Relaxed point defects in TaCu3S4 (P-43m)

Each is one defect in a periodic cell, named by the atoms that it adds and removes. Nearby atoms may have rearranged, and its site needn't be the most stable one. Unless it was free, the lattice is the bulk crystal's, which may come from another functional.

Ni in place of one Cu atom (Cu17NiS24Ta6, charge +1, atomic moments summing to 1.8 μB), loosely relaxed in r2SCAN:
48
Lattice="-5.493 -5.493 5.493 -5.493 5.493 5.493 -5.493 0 -10.9859" pbc="T T T"
Cu -5.488 -0.059 -8.227
S -6.818 1.321 -6.853
S -9.63 4.167 -6.758
Cu -8.24 0.002 -5.501
Ta -5.498 0.001 -5.488
Cu -2.745 0.008 -5.469
Cu -10.991 2.741 -5.449
S -9.657 -4.205 -4.167
S -4.179 1.354 -4.167
S -6.834 -1.324 -4.149
S -9.658 1.32 -4.145
Cu -10.977 -0.066 -2.769
Cu -5.495 0.014 -2.749
S -9.616 -1.35 -1.347
S -4.165 -1.324 -1.345
S -12.273 1.32 -1.339
S -6.828 1.344 -1.337
S -9.65 4.14 -1.308
Cu -10.999 -2.742 -0.039
Cu -5.493 -2.739 -0.006
Ta -10.918 -0.01 -0.015
Cu -8.214 0.004 0.001
Ta -5.493 0.009 -0.003
Cu -2.771 0.001 -0.004
Ta -0.066 -0.023 0.023
Ni -13.732 0.085 -0.049
Cu -10.983 2.746 0.05
Cu -5.496 2.76 -0.005
S -12.373 -1.296 1.257
S -6.819 -1.326 1.339
S -9.638 1.321 1.349
S -4.157 1.347 1.328
S -1.376 -1.353 1.357
S -6.802 4.178 1.361
Cu -11.028 0.015 2.728
Cu -5.489 0.015 2.741
S -9.677 -1.317 4.128
S -4.149 -1.322 4.138
S -6.827 -4.174 4.153
S -12.331 1.338 4.164
S -6.809 1.349 4.158
Cu -5.465 -2.757 5.445
Ta -10.986 0.01 5.491
Cu -8.24 0.002 5.46
Ta -5.487 -0.002 5.479
S -6.82 -1.362 6.791
S -9.634 1.339 6.812
Cu -10.941 0.022 8.251

Ni in place of one Cu atom (Cu17NiS24Ta6, atomic moments summing to 1 μB), relaxed in r2SCAN:
48
Lattice="-5.493 -5.493 5.493 -5.493 5.493 5.493 -5.493 0 -10.9859" pbc="T T T"
Cu -5.49 -0.016 -8.243
S -9.64 -1.329 -6.831
S -6.833 1.328 -6.839
Cu -10.952 -2.751 -5.488
Ta -10.977 -0.002 -5.495
Cu -8.239 0.004 -5.499
Ta -5.501 -0.001 -5.496
Cu -2.751 0.002 -5.49
Cu -10.952 2.744 -5.503
S -9.611 -4.21 -4.157
S -6.837 -1.331 -4.16
S -9.643 1.327 -4.156
S -4.174 1.339 -4.162
Cu -5.499 0.001 -2.751
Cu -10.985 -0.016 -2.75
S -15.104 -1.29 -1.341
S -9.654 -1.341 -1.324
S -4.159 -1.325 -1.342
S -12.354 1.284 -1.342
S -6.83 1.336 -1.338
S -9.663 4.151 -1.33
Cu -11.014 -2.748 -0.002
Cu -5.492 -2.74 -0.006
Ta -16.474 -0.003 -0.003
Ni -13.731 0.001 -0.005
Ta -10.987 -0.002 -0.002
Cu -8.236 0.003 -0.001
Ta -5.492 0.005 -0.003
Cu -2.746 0.004 -0.007
Cu -11.016 2.742 -0.01
Cu -5.493 2.752 -0.005
S -12.359 -1.29 1.332
S -6.824 -1.327 1.336
S -9.658 1.341 1.322
S -4.152 1.337 1.329
S -6.823 4.168 1.338
Cu -10.994 0.011 2.743
Cu -5.482 0.002 2.744
S -9.654 -1.324 4.149
S -6.814 -4.151 4.165
S -12.326 1.335 4.162
S -6.808 1.339 4.154
Ta -10.986 0.005 5.491
Cu -8.235 0.003 5.48
S -6.816 -1.343 6.816
S -9.643 1.336 6.815
S -6.82 4.148 6.809
Cu -10.973 0.012 8.238

Ni in place of one Cu atom (Cu35NiS48Ta12, charge -1), loosely relaxed in r2SCAN:
96
Lattice="5.493 10.9859 5.493 5.493 5.493 -10.9859 -5.493 10.9859 -5.493" pbc="T T T"
Cu 0.049 16.529 -13.738
S 4.162 12.316 -12.313
S 1.341 15.16 -12.316
S 4.156 17.81 -12.31
Ta 0.002 10.992 -10.978
Cu 2.748 10.993 -10.972
Ta 5.495 10.982 -10.981
Cu 0.009 13.741 -10.989
Ta 0.002 16.487 -10.992
Cu 2.747 16.484 -10.978
Cu 5.488 19.227 -10.986
Cu 2.74 21.982 -10.992
S 4.164 15.149 -9.651
S -1.333 15.155 -9.66
S 1.329 17.82 -9.653
S 4.157 20.649 -9.653
S 4.166 9.652 -9.647
S 1.325 12.328 -9.644
S 6.823 12.321 -9.649
Cu -0.046 11.03 -8.23
Cu 5.482 10.995 -8.235
Cu 0.001 16.479 -8.243
Cu 5.505 16.475 -8.24
Cu 5.5 21.976 -8.239
S 4.168 6.838 -6.829
S 1.286 9.661 -6.824
S 6.812 9.664 -6.821
S -1.429 12.309 -6.81
S 4.147 12.325 -6.819
S 1.33 15.143 -6.834
S 6.847 15.154 -6.822
S 4.179 17.812 -6.822
S 1.331 20.641 -6.827
S 6.831 20.648 -6.818
S 4.169 23.31 -6.825
Ta 0 5.503 -5.49
Cu 2.747 5.514 -5.491
Cu 5.484 8.247 -5.487
Cu -0.052 8.254 -5.457
Ta -5.409 10.991 -5.489
Ni -2.744 10.996 -5.492
Ta -0.075 10.992 -5.49
Cu 2.711 10.995 -5.488
Ta 5.475 10.992 -5.488
Cu -0.044 13.73 -5.539
Cu 5.498 13.738 -5.503
Ta 0.005 16.474 -5.495
Cu 2.755 16.475 -5.503
Ta 5.518 16.485 -5.49
Cu 8.28 16.489 -5.489
Cu 0.003 19.223 -5.493
Cu 5.501 19.233 -5.485
Cu 2.749 21.974 -5.503
S 1.321 6.841 -4.156
S -1.432 9.676 -4.174
S 4.143 9.661 -4.158
S -4.056 12.31 -4.171
S 1.282 12.327 -4.158
S 6.816 12.321 -4.16
S -1.337 15.154 -4.167
S 4.175 15.156 -4.164
S 9.706 15.153 -4.158
S 1.338 17.806 -4.164
S 6.842 17.818 -4.159
S 4.155 20.647 -4.165
Cu -0.045 10.949 -2.751
Cu 0.005 5.491 -2.743
Cu 5.485 10.983 -2.743
Cu -0.004 16.478 -2.75
Cu 5.499 16.492 -2.744
S 1.341 4.168 -1.326
S 4.166 6.826 -1.332
S 1.325 9.65 -1.339
S 4.162 12.318 -1.323
S 1.326 15.148 -1.333
S 6.831 15.16 -1.329
S -1.326 17.82 -1.337
S 4.154 17.809 -1.328
S 1.437 20.662 -1.317
Cu 0.051 2.744 0.049
Cu 2.748 5.502 0.001
Cu 0.001 8.238 0
Ta 0.002 10.987 -0.004
Cu 2.748 10.972 -0.001
Ta 5.497 10.987 0.008
Cu 5.502 13.736 0
Ta -0.001 16.487 0
Cu 2.746 16.472 -0.002
Cu 0.044 19.238 -0.046
S 4.172 9.65 1.34
S 1.337 12.319 1.327
S 6.836 12.318 1.327
S 4.166 15.148 1.333
S 1.339 17.811 1.325
Cu 5.543 10.949 2.755
S 4.217 12.325 4.166
